Relaxed structures: amorphous SiO2/HfO2 with an oxide layer of 75% Ge and 25% Sn

Each slab has the added oxide between SiO2 below and HfO2 above. Learned potentials melted, quenched and relaxed it. DFT then relaxed only its middle, for up to 12 steps.

A slab (Ge6Hf24O112Si24Sn2), relaxed in r2SCAN:
168
Lattice="10.5 0 0 0 10.5 0 0 0 29" pbc="T T F"
O 4.544 0.043 5.235
O 7.251 0.693 5.151
O 0.292 7.362 5.182
O 1.915 9.595 5.306
O 9.718 9.804 5.267
O 3.735 7.748 5.376
O 5.562 2.706 5.625
O 0.119 4.393 5.599
Si 5.759 1.071 5.788
Si 0.486 8.895 5.751
Si 3.477 9.357 5.757
Si 8.717 0.44 5.883
O 9.642 1.796 5.881
O 4.323 5.068 5.881
Si 0.344 5.976 6.078
Si 3.5 6.407 6.338
Si 5.507 4.121 6.497
Si 10.071 3.192 6.594
O 6.832 5.11 6.628
O 1.92 6.02 6.556
O 9.479 6.137 7.008
O 5.866 0.78 7.384
O 8.721 3.647 7.358
O 0.529 8.757 7.385
O 3.595 9.379 7.385
O 8.28 10.356 7.354
Si 8.234 5.179 7.495
O 0.654 3.058 7.81
O 4.152 6.838 7.765
O 6.113 8.684 7.771
O 5.189 3.599 8.005
Si 6.819 10.139 8.037
Si 4.563 8.34 8.189
O 0.574 0.648 8.381
Si 0.458 9.596 8.757
O 7.884 5.606 9
Si 0.589 2.109 9.079
Si 5.238 3.016 9.507
O 9.651 9.151 9.65
O 6.732 10.289 9.653
O 4.391 1.61 9.786
O 4.559 8.659 9.771
O 1.69 9.162 9.768
O 1.884 2.37 9.941
O 9.838 2.456 10.034
O 7.007 7.854 10.125
O 6.646 2.876 10.283
O 4.116 3.886 10.381
Si 7.59 6.397 10.354
Si 5.978 9.072 10.472
Si 3.3 2.492 10.652
O 9.03 6.846 11.063
Si 9.42 8.471 11.097
O 6.665 5.554 11.305
Si 1.829 8.95 11.378
Si 9.957 3.101 11.537
O 0.166 4.562 11.537
O 0.419 8.095 11.759
Si 6.981 2.715 11.9
O 2.971 7.973 11.9
O 5.784 9.24 12.04
O 8.473 3.327 12.097
O 8.655 9.355 12.141
O 1.748 10.375 12.093
O 3.034 2.134 12.187
O 0.32 2.053 12.403
O 6.964 1.243 12.483
O 4.377 5.822 12.549
O 5.92 3.613 12.742
Si 5.86 5.228 12.685
Sn 0.057 6.13 12.689
Si 1.729 1.356 12.77
Si 3.252 6.844 13.06
Sn 7.159 9.988 13.247
O 1.873 6.042 13.323
O 6.607 5.926 13.907
O 9.266 6.695 13.995
O 1.828 1.399 14.34
O 3.797 7.53 14.418
O 1.343 8.786 14.572
Ge 7.993 5.876 14.966
O 6.507 9.584 15.019
O 9.04 10.031 15.022
O 8.528 4.214 15.166
Ge 2.86 8.503 15.512
Ge 0.049 9.365 15.619
O 3.562 10.097 15.691
Ge 2.397 0.898 15.883
Ge 7.661 10.134 16.274
O 7.485 6.677 16.378
O 0.9 0.124 16.552
O 7.403 1.297 16.611
O 0.037 2.518 16.582
Ge 9.531 3.916 16.591
O 10.225 8.072 16.662
O 3.098 2.137 16.826
O 0.019 5.316 16.761
O 2.636 7.771 17.066
O 7.914 9.119 17.68
O 8.521 3.627 18.036
Hf 0.322 6.824 18.023
Hf 0.334 1.597 18.319
O 5.476 5.76 18.344
Hf 7.114 7.147 18.304
O 5.38 8.276 18.298
O 5.534 0.478 18.438
O 5.537 3.002 18.362
O 2.079 5.824 18.497
O 2.099 0.643 18.634
O 9.079 0.781 18.572
Hf 3.942 1.71 18.637
Hf 7.202 1.837 18.597
Hf 3.832 6.958 18.616
O 8.986 6.345 18.698
O 0.444 3.252 19.417
O 0.286 8.571 19.381
Hf 8.944 9.685 19.843
O 3.536 3.249 19.854
Hf 5.536 4.385 19.868
Hf 8.885 4.64 19.871
O 3.493 8.446 19.922
Hf 5.521 9.583 19.879
Hf 1.939 4.508 19.982
O 7.332 8.435 20.019
Hf 1.905 9.703 19.997
O 7.323 3.243 20.156
O 7.234 0.47 20.319
O 7.162 5.743 20.307
O 0.225 0.433 20.426
O 3.839 0.457 20.398
O 0.225 5.649 20.415
O 3.812 5.746 20.378
O 1.988 4.566 22.027
O 5.488 4.564 22.025
O 8.985 4.566 22.028
O 1.989 9.816 22.024
O 5.486 9.812 22.026
O 8.985 9.816 22.023
O 1.988 1.842 22.22
O 5.487 1.839 22.22
O 8.986 1.842 22.219
O 1.986 7.091 22.218
O 5.487 7.088 22.22
O 8.986 7.09 22.219
Hf 0.237 0.728 22.507
Hf 3.736 0.725 22.511
Hf 7.236 0.725 22.51
Hf 0.236 5.976 22.511
Hf 3.736 5.974 22.508
Hf 7.236 5.974 22.511
Hf 1.988 3.311 23.611
Hf 5.488 3.31 23.609
Hf 8.987 3.31 23.61
Hf 1.988 8.561 23.607
Hf 5.487 8.559 23.609
Hf 8.987 8.561 23.607
O 0.237 2.163 24.035
O 3.737 2.161 24.037
O 7.238 2.161 24.036
O 0.237 4.604 23.983
O 3.738 4.602 23.982
O 7.234 4.601 23.983
O 0.237 7.414 24.035
O 3.736 7.41 24.033
O 7.237 7.411 24.036
O 0.236 9.854 23.976
O 3.736 9.851 23.983
O 7.237 9.852 23.982

A slab (Ge6Hf24O112Si24Sn2), relaxed in r2SCAN:
168
Lattice="10.5 0 0 0 10.5 0 0 0 29" pbc="T T F"
O 6.674 5.241 5.153
O 9.338 4.465 5.293
O 5.724 2.921 5.397
O 8.583 6.984 5.382
O 5.652 0.36 5.526
O 3.814 4.537 5.608
O 0.122 8.522 5.625
O 7.84 9.416 5.621
O 0.932 2.723 5.669
Si 8.158 5.497 5.782
O 5.369 8.294 5.773
O 1.144 0.239 5.867
Si 5.435 4.437 5.852
O 3.397 1.702 5.96
O 3.029 6.829 5.989
Si 9.041 8.372 6.039
Si 5.002 1.686 6.143
Si 0.051 3.935 6.247
Si 6.322 9.556 6.187
Si 1.845 1.586 6.37
O 1.177 5.092 6.469
O 2.973 9.179 6.514
Si 1.333 9.261 6.471
Si 2.759 5.348 6.571
Si 4.019 7.942 6.605
O 5.596 4.886 7.414
O 8.157 5.403 7.41
O 9.838 3.473 7.642
O 5.412 1.902 7.688
O 8.956 8.503 7.66
O 6.14 9.698 7.805
O 1.737 1.59 7.989
O 4.577 7.365 8.041
O 0.969 8.95 8.028
O 3.217 5.222 8.153
Si 8.679 4.283 8.46
Si 4.744 5.787 8.467
O 9.903 0.354 8.723
Si 9.995 9.21 8.673
O 7.448 3.324 8.918
Si 6.14 2.373 9.058
Si 0.827 1.07 9.234
Si 6.421 9.904 9.368
O 9.239 5.167 9.691
O 6.578 0.973 9.752
O 7.792 9.132 9.796
O 5.025 3.147 9.966
O 5.197 5.92 9.991
O 0.343 2.302 10.111
O 1.766 0.085 10.157
O 10.231 8.633 10.273
O 5.223 9.267 10.256
O 2.583 7.194 10.608
Sn 1.65 8.862 11.047
Si 9.699 4.999 11.231
Ge 4.032 6.411 11.245
O 0.755 4.487 11.407
Si 4.61 3.381 11.514
Si 0.152 2.941 11.57
Sn 8.511 9.137 11.612
O 9.116 3.545 11.771
O 3.932 4.806 11.921
Si 5.208 9.142 11.886
O 3.506 2.257 11.954
O 9.372 6.342 12.041
O 4.771 7.617 12.257
O 4.02 10.18 12.323
O 5.953 3.068 12.39
O 9.068 0.241 12.458
O 6.643 9.498 12.506
O 0.711 1.931 12.643
Si 3.634 1.079 13.035
O 1.633 9.079 12.968
O 8.85 8.317 13.445
Si 8.986 6.679 13.626
O 7.485 6.014 13.693
Si 6.136 2.474 13.883
O 2.451 0.928 14.147
O 4.84 1.448 14.105
O 7.416 1.648 14.304
Ge 0.752 1.656 14.363
O 2.283 6.922 14.408
Si 2.216 8.504 14.4
Hf 8.342 10.38 14.374
O 10.008 6.264 14.741
O 5.956 3.752 14.895
O 10.164 0.408 15.01
Ge 6.434 5.521 14.973
O 5.006 6.466 15.018
O 3.756 9.046 14.994
O 0.355 3.035 15.233
O 1.231 8.908 15.624
O 7.246 9.393 15.707
Hf 3.743 0.583 16.111
Hf 1.094 6.49 16.091
Ge 4.436 7.712 16.151
O 7.389 5.156 16.366
O 1.771 4.792 16.544
O 1.969 1.298 16.643
O 5.092 1.652 16.965
Hf 6.344 3.316 17.12
O 3.03 7.263 17.106
Hf 0.456 10.243 17.073
Hf 0.953 3.159 17.272
O 5.699 7.988 17.285
O 9.024 9.872 17.447
O 10.191 6.915 17.482
Ge 7.282 9.006 17.487
O 4.656 4.177 17.569
O 3.865 9.987 17.651
O 9.744 4.195 17.88
O 10.373 1.429 18.011
O 7.492 2.053 18.027
Hf 8.406 5.734 18.069
O 7.972 7.647 18.423
O 1.202 9.149 18.521
O 6.709 10.197 18.729
O 6.838 4.596 18.845
Hf 8.746 0.922 19.076
Hf 3.025 7.849 19.132
Hf 4.903 0.528 19.178
O 1.407 3.648 19.192
Hf 10.266 7.916 19.376
Hf 4.913 4.444 19.488
O 1.459 6.892 19.604
O 4.405 2.449 19.795
Ge 10.34 4.136 19.758
O 4.039 6.188 19.847
O 9.436 5.809 19.904
O 9.259 2.715 20.035
O 3.879 9.544 20.014
O 9.288 9.624 20.008
O 0.05 0.824 21.623
O 5.299 0.815 21.619
O 0.044 4.333 21.62
O 5.293 4.319 21.614
O 0.052 7.838 21.631
O 5.3 7.814 21.622
O 2.769 0.822 21.816
O 8.019 0.823 21.819
O 2.763 4.322 21.807
O 8.016 4.328 21.814
O 2.77 7.825 21.819
O 8.022 7.827 21.826
Hf 3.88 2.573 22.096
Hf 9.129 2.577 22.1
Hf 3.883 6.071 22.097
Hf 9.134 6.077 22.11
Hf 3.885 9.572 22.102
Hf 9.138 9.577 22.114
Hf 1.296 0.826 23.208
Hf 6.545 0.82 23.207
Hf 1.296 4.325 23.203
Hf 6.541 4.321 23.202
Hf 1.301 7.827 23.214
Hf 6.547 7.819 23.21
O 2.439 2.576 23.626
O 5.244 2.572 23.573
O 7.686 2.573 23.625
O 10.495 2.584 23.574
O 0.003 6.081 23.584
O 2.446 6.071 23.625
O 5.248 6.064 23.576
O 7.691 6.07 23.635
O 0.001 9.585 23.595
O 2.445 9.577 23.631
O 5.25 9.569 23.58
O 7.691 9.573 23.637

A slab (Ge6Hf24O112Si24Sn2), relaxed in r2SCAN:
168
Lattice="10.5 0 0 0 10.5 0 0 0 29" pbc="T T F"
O 9.456 5.36 5.181
O 6.75 5.894 5.202
O 4.896 7.964 5.176
O 4.37 0.25 5.477
O 0.571 7.324 5.477
O 1.628 4.806 5.563
O 4.18 5.397 5.635
O 2.514 9.02 5.578
Si 5.356 6.507 5.796
O 6.089 2.103 5.944
O 3.513 2.834 5.922
Si 0.357 5.767 5.916
Si 4.083 9.208 5.901
O 0.042 10.028 5.931
Si 8.049 5.33 6.008
Si 1.043 8.726 6.138
Si 3.06 4.377 6.236
Si 4.574 1.642 6.295
O 7.927 3.803 6.516
O 8.487 1.21 6.713
Si 7.349 2.369 6.924
Si 9.803 0.37 7.135
O 8.207 6.273 7.328
O 5.62 6.753 7.378
O 0.142 5.611 7.537
O 4.476 9.098 7.482
O 1.114 8.47 7.73
O 0.369 1.413 7.84
O 4.504 1.344 7.9
O 2.906 4.525 7.859
Si 4.758 7.742 8.316
O 9.441 9.755 8.264
Si 9.351 6.058 8.442
O 6.78 2.412 8.46
O 3.315 7.041 8.482
Si 0.017 8.71 8.887
Si 3.203 5.503 9.081
O 9.622 7.409 9.249
O 2.203 0.955 9.424
Si 3.762 1.311 9.358
Si 0.719 1.537 9.419
O 8.947 4.875 9.424
O 4.713 5.11 9.616
O 5.639 8.39 9.576
O 0.533 3.113 9.673
O 6.987 0.427 9.992
Si 7.148 2.052 9.989
O 3.804 2.742 10.14
O 4.439 0.141 10.22
O 1.057 8.748 10.185
Si 9.698 3.772 10.303
O 2.127 5.207 10.266
O 8.616 2.589 10.421
Si 5.818 9.821 10.404
O 10.309 0.741 10.531
Si 4.837 3.858 10.681
O 6.194 3.014 10.892
O 3.407 7.481 11.174
Si 1.859 8.029 11.405
O 10.298 4.492 11.614
Si 1.276 5.157 11.679
Si 9.61 0.744 12.031
O 4.51 4.69 12.044
O 1.046 6.728 11.955
O 6.069 9.57 11.969
Ge 4.397 6.438 12.211
O 8.072 1.14 12.458
O 6.068 6.938 12.549
O 9.668 9.664 12.475
O 1.88 9.049 12.671
O 2.069 4.396 12.867
O 0.093 1.627 12.971
Sn 6.85 10.485 13.524
Ge 0.388 9.143 13.569
O 3.973 2.574 13.909
O 3.928 6.837 13.897
Si 2.771 3.639 14.12
Ge 5.575 7.412 14.197
O 10.312 7.638 14.227
O 5.45 9.17 14.482
O 9.254 3.772 14.721
Sn 10.395 2.154 14.848
O 8.08 9.666 14.835
O 0.763 10.221 14.93
O 5.806 1.05 14.956
O 1.661 2.956 15.098
O 3.695 4.54 15.191
O 1.63 5.944 15.392
Si 0.307 6.794 15.493
O 6.662 6.947 15.457
Hf 4.989 2.924 15.665
O 6.665 4.016 15.777
O 3.249 9.271 15.854
Ge 4.743 10.284 15.915
Ge 8.369 4.404 16.062
O 9.499 6.062 16.19
Hf 7.368 8.622 16.305
Ge 1.605 9.544 16.33
O 9.698 1.365 16.453
O 0.753 7.972 16.675
O 4.092 1.283 16.751
Hf 2.936 5.448 16.884
O 5.793 9.507 17.075
O 3.926 3.695 17.529
O 8.673 3.711 17.642
O 1.522 0.048 17.737
O 8.744 8.63 17.688
O 4.403 6.355 17.901
O 1.26 5.502 18.085
O 1.022 2.649 18.237
O 8.136 6.182 18.346
Hf 9.94 6.909 18.32
Hf 9.493 1.829 18.382
Hf 2.826 1.924 18.372
O 7.861 0.711 18.726
O 3.042 8.633 19.341
O 6.327 3.506 19.373
Hf 4.655 4.573 19.517
Hf 7.969 4.61 19.523
Hf 8.299 9.514 19.534
Hf 4.748 7.655 19.55
O 10.277 8.435 19.606
Hf 0.956 4.213 19.655
O 6.49 8.704 19.668
Hf 1.411 9.682 19.661
O 2.926 3.433 19.797
O 10.145 0.527 19.922
O 9.632 3.287 19.86
O 2.766 0.782 19.977
O 10.048 5.789 20.031
O 6.175 5.992 20.076
O 3.336 6.093 20.147
O 1.228 4.723 21.674
O 4.734 4.723 21.676
O 8.228 4.72 21.678
O 1.228 9.972 21.674
O 4.737 9.972 21.675
O 8.228 9.971 21.678
O 1.227 1.996 21.867
O 4.73 1.998 21.869
O 8.227 1.996 21.875
O 1.229 7.247 21.866
O 4.732 7.247 21.87
O 8.23 7.246 21.872
Hf 2.979 0.883 22.158
Hf 6.478 0.88 22.163
Hf 9.977 0.881 22.161
Hf 2.98 6.133 22.158
Hf 6.481 6.13 22.162
Hf 9.978 6.132 22.16
Hf 1.229 3.467 23.256
Hf 4.729 3.467 23.258
Hf 8.228 3.466 23.261
Hf 1.231 8.717 23.257
Hf 4.733 8.717 23.259
Hf 8.231 8.716 23.261
O 2.978 4.759 23.628
O 6.479 4.757 23.635
O 9.977 4.759 23.632
O 2.981 10.009 23.627
O 6.48 10.007 23.637
O 9.979 10.009 23.633
O 2.977 2.319 23.682
O 6.476 2.316 23.689
O 9.979 2.318 23.686
O 2.98 7.569 23.683
O 6.481 7.566 23.688
O 9.982 7.569 23.684

A slab (Ge6Hf24O112Si24Sn2), relaxed in r2SCAN:
168
Lattice="10.5 0 0 0 10.5 0 0 0 29" pbc="T T F"
O 3.771 7.743 5.212
O 9.585 5.311 5.315
O 9.465 2.635 5.438
O 9.933 0.17 5.49
O 1.26 6.575 5.489
O 5.697 9.625 5.492
O 1.648 9.165 5.59
O 7.476 1.032 5.853
Si 2.315 7.725 5.908
O 9.752 8.157 5.868
O 6.062 6.858 5.983
Si 5.131 8.196 5.999
Si 10.224 6.617 6.053
Si 9.016 1.282 6.206
O 4.958 1.707 6.189
Si 9.757 3.975 6.244
Si 0.182 9.459 6.206
Si 6.038 0.501 6.315
O 5.662 4.224 6.557
O 0.708 3.971 6.961
Si 4.71 3.021 7.127
O 3.136 3.356 7.155
Si 5.891 5.716 7.157
O 8.655 4.036 7.432
O 2.402 7.455 7.518
O 9.818 6.382 7.625
O 4.741 8.423 7.57
O 9.345 1.273 7.827
O 0.458 9.829 7.782
O 6.136 0.165 7.875
Si 1.774 3.389 8.026
O 4.539 5.926 8.049
O 7.151 5.95 8.146
Si 8.667 5.42 8.266
Si 3.788 7.325 8.325
O 1.317 1.88 8.457
Si 0.189 0.711 8.616
O 5.104 2.772 8.672
O 2.067 4.259 9.351
Si 5.65 10.36 9.379
O 4.022 10.164 9.607
O 9.078 5.35 9.827
O 3.49 7.594 9.851
O 6.317 8.982 9.942
O 0.085 0.372 10.179
Si 5.193 2.541 10.254
O 6.032 1.135 10.358
O 8.571 2.332 10.468
Si 3.429 9.02 10.614
O 5.838 3.894 10.931
Si 2.158 4.738 10.898
O 3.776 2.245 10.973
O 0.967 5.811 11.043
Si 9.857 5.856 11.134
O 1.926 9.244 11.075
O 3.642 5.294 11.282
O 5.966 6.646 11.253
Si 5.957 8.276 11.371
O 9.514 7.389 11.518
Si 0.864 10.385 11.502
Si 5.221 5.241 11.649
O 4.476 8.806 11.836
Ge 8.028 2.011 11.963
O 1.826 3.567 11.968
O 1.736 1.019 12.247
Si 2.764 2.271 12.248
O 9.298 4.932 12.358
O 7 8.961 12.378
O 10.253 9.725 12.486
Si 9.937 8.171 12.874
O 6.769 1.807 13.113
O 5.468 5.09 13.249
O 9.218 2.397 13.312
O 3.612 2.365 13.618
Si 9.391 4.005 13.642
O 0.73 7.506 13.59
O 8.775 7.984 14.013
Ge 7.4 9.043 14.059
O 0.198 4.197 14.521
O 7.997 4.142 14.551
O 8.068 0.002 14.656
Ge 6.31 4.728 14.706
O 5.927 8.664 14.942
Hf 7.575 1.837 15.027
O 5.791 3.136 15.311
Ge 0.785 7.553 15.344
O 1.837 1.54 15.404
Hf 3.872 2.337 15.576
O 6.172 5.985 15.836
O 2.377 6.988 15.796
O 0.556 9.245 15.834
O 3.721 0.013 15.926
Sn 0.65 3.03 16.021
O 9.392 1.917 16.095
O 2.688 3.876 16.074
O 10.044 6.597 16.083
Ge 5.193 9.562 16.232
O 6.089 0.662 16.315
Sn 1.792 0.005 16.629
Hf 2.451 5.628 17.231
O 0.574 4.46 17.454
O 5.029 8.35 17.537
O 4.483 2.583 17.727
O 7.933 5.069 17.715
O 0.808 1.822 17.816
O 4.347 5.502 17.836
Hf 6.267 6.289 17.806
O 7.67 2.428 17.88
O 7.983 7.566 17.874
Hf 9.651 6.177 17.985
Hf 9.3 1.154 18.109
O 1.095 6.984 18.191
Hf 5.939 1.277 18.351
O 2.21 9.821 18.359
O 7.579 0.009 18.587
O 9.964 9.825 18.814
O 2.44 4.815 19.221
O 4.828 10.39 19.182
Hf 4.275 3.884 19.331
Hf 1.079 8.572 19.347
Hf 0.97 3.423 19.355
Hf 7.867 3.841 19.36
Hf 8.154 8.801 19.372
O 9.728 4.747 19.548
O 6.144 4.969 19.457
Ge 4.564 8.717 19.47
O 9.603 2.212 19.787
O 3.043 7.847 19.82
O 6.125 7.817 19.781
O 2.72 2.459 19.914
O 6.143 2.466 19.925
O 9.715 7.526 19.861
O 0.974 3.57 21.5
O 4.479 3.569 21.493
O 7.978 3.57 21.496
O 0.979 8.821 21.51
O 4.481 8.821 21.51
O 7.982 8.824 21.511
O 0.978 1.043 21.697
O 4.479 1.042 21.696
O 7.979 1.042 21.704
O 0.98 6.295 21.697
O 4.48 6.295 21.693
O 7.979 6.297 21.698
Hf 2.728 2.159 21.98
Hf 6.228 2.158 21.981
Hf 9.728 2.16 21.985
Hf 2.73 7.412 21.99
Hf 6.229 7.413 21.99
Hf 9.73 7.413 21.992
Hf 0.978 4.823 23.084
Hf 4.479 4.822 23.078
Hf 7.977 4.822 23.082
Hf 0.978 10.077 23.092
Hf 4.478 10.076 23.093
Hf 7.979 10.075 23.096
O 2.73 3.53 23.449
O 2.728 0.726 23.514
O 6.225 0.723 23.517
O 9.729 0.725 23.518
O 6.227 3.528 23.451
O 9.725 3.53 23.457
O 2.73 5.971 23.511
O 6.226 5.969 23.511
O 9.728 5.97 23.512
O 2.728 8.783 23.464
O 6.23 8.78 23.465
O 9.731 8.782 23.467

A slab (Ge6Hf24O112Si24Sn2), relaxed in r2SCAN:
168
Lattice="10.5 0 0 0 10.5 0 0 0 29" pbc="T T F"
O 0.125 0.099 5.143
O 0.422 7.996 5.2
O 2.744 9.601 5.349
O 8.546 9.056 5.446
O 8.246 1.367 5.567
Si 1.164 9.407 5.608
O 8.871 6.288 5.71
Si 9.131 0.048 5.849
O 7.656 3.997 5.751
Si 9.46 7.758 5.93
O 4.395 0.877 6.299
O 6.388 6.367 6.286
O 4.925 8.612 6.364
Si 7.702 5.45 6.486
Si 3.871 9.848 6.534
Si 7.792 2.586 6.556
O 3.899 6.18 7.007
Si 5.206 7.167 7.047
O 3.931 3.467 7.111
O 6.352 2.299 7.21
O 1.158 9.436 7.22
Si 4.771 2.083 7.342
O 9.299 10.493 7.479
O 9.624 7.905 7.566
O 8.867 2.793 7.768
Si 3.706 4.853 7.942
Si 10.282 9.322 8.026
O 7.91 5.144 8.091
O 3.472 9.816 8.122
O 2.251 5.004 8.641
O 5.641 7.363 8.612
O 4.45 1.598 8.855
Si 8.786 3.986 8.879
O 4.812 5.004 9.182
O 10.26 4.43 9.267
Si 3.896 0.176 9.405
O 0.085 9.322 9.602
Si 1.278 4.434 9.785
Si 5.441 6.345 9.89
O 7.83 3.533 10.075
O 5.002 9.767 10.135
O 1.763 2.953 10.175
O 2.74 0.56 10.47
O 6.862 6.197 10.701
O 9.031 7.643 10.899
O 1.305 5.426 11.049
O 4.474 6.825 11.139
Si 10.03 8.907 11.053
O 6.92 0.641 11.19
Si 2.541 1.988 11.215
Si 5.877 9.939 11.462
Si 7.641 7.275 11.644
Si 8.03 3.434 11.658
O 9.244 10.127 11.695
O 3.915 2.66 11.759
O 6.708 8.588 11.798
O 8.97 2.153 11.947
Si 8.226 0.752 12.134
O 8.958 4.644 12.133
O 0.662 8.627 12.168
O 1.561 1.778 12.51
O 6.666 3.333 12.484
Si 1.492 5.604 12.628
Si 4.179 6.68 12.746
O 4.914 10.413 12.672
O 2.575 6.752 12.881
O 8.02 6.736 13.162
Hf 4.922 3.333 13.325
O 2.086 4.245 13.279
O 4.762 5.295 13.373
O 0.141 5.977 13.398
Si 9.101 5.542 13.451
O 7.7 0.603 13.653
O 4.721 7.881 13.731
Si 1.817 2.731 13.791
Ge 0.792 9.269 13.793
O 2.435 9.8 13.825
Ge 4.144 9.539 13.966
O 10.305 0.097 14.409
O 3.267 2.328 14.443
O 0.557 2.746 14.772
O 8.885 4.71 14.853
O 0.385 7.972 14.905
Ge 8.701 0.379 15.06
O 5.687 2.675 15.248
O 4.584 10.294 15.447
O 2.982 6.772 15.644
Ge 9.838 3.478 15.73
O 8.621 2.098 15.84
O 7.827 9.664 15.897
Ge 1.574 7.685 16.131
Hf 4.16 1.606 16.204
O 6.276 5.171 16.616
O 1.984 9.299 16.624
Hf 4.629 6.452 16.678
O 2.496 2.466 16.915
Hf 6.874 2.927 16.915
O 10.316 4.02 17.274
O 0.919 6.855 17.554
O 6.069 7.661 17.619
O 3.786 5 17.745
O 9.33 0.126 17.839
O 6.753 0.995 17.797
O 5.104 2.824 17.835
Hf 7.664 9.569 17.877
O 3.938 0.511 18.023
O 8.683 7.626 17.957
Sn 7.438 6.062 18.092
O 7.974 4.095 18.192
O 3.563 7.636 18.177
Hf 2.508 9.628 18.469
Ge 2.324 2.41 18.612
Sn 2.183 5.744 18.7
O 1.468 0.94 18.985
O 1.439 3.808 19.157
Hf 5.378 0.983 19.436
Hf 9.837 4.158 19.356
O 6.172 9.534 19.442
O 6.02 5.919 19.526
Hf 10.021 7.597 19.536
O 0.831 9.107 19.48
Hf 10.09 0.431 19.58
Hf 5.019 4.127 19.586
Hf 5.036 7.848 19.599
O 9.332 2.32 19.927
O 3.59 2.458 19.898
O 8.695 5.871 19.92
O 0.629 5.955 19.893
O 8.797 9.337 20.037
O 6.226 2.624 20.102
O 3.573 5.798 20.128
O 3.645 9.297 20.108
O 4.749 0.625 21.683
O 10.001 0.626 21.694
O 4.749 4.132 21.688
O 10 4.128 21.695
O 4.748 7.624 21.685
O 10.001 7.623 21.695
O 2.222 0.625 21.881
O 7.473 0.626 21.884
O 2.219 4.128 21.875
O 7.474 4.127 21.885
O 2.219 7.622 21.881
O 7.473 7.626 21.887
Hf 3.338 2.377 22.163
Hf 8.591 2.376 22.175
Hf 3.339 5.876 22.167
Hf 8.591 5.878 22.178
Hf 3.337 9.374 22.165
Hf 8.589 9.376 22.177
Hf 0.756 0.624 23.276
Hf 5.999 0.625 23.269
Hf 0.757 4.125 23.276
Hf 6.003 4.126 23.272
Hf 0.754 7.623 23.279
Hf 5.998 7.625 23.273
O 4.706 2.377 23.637
O 9.961 2.376 23.649
O 4.705 5.885 23.646
O 4.706 9.377 23.638
O 9.962 9.377 23.648
O 1.904 2.378 23.692
O 7.147 2.376 23.696
O 1.903 5.871 23.699
O 7.147 5.874 23.7
O 9.958 5.882 23.655
O 1.904 9.373 23.698
O 7.148 9.376 23.701
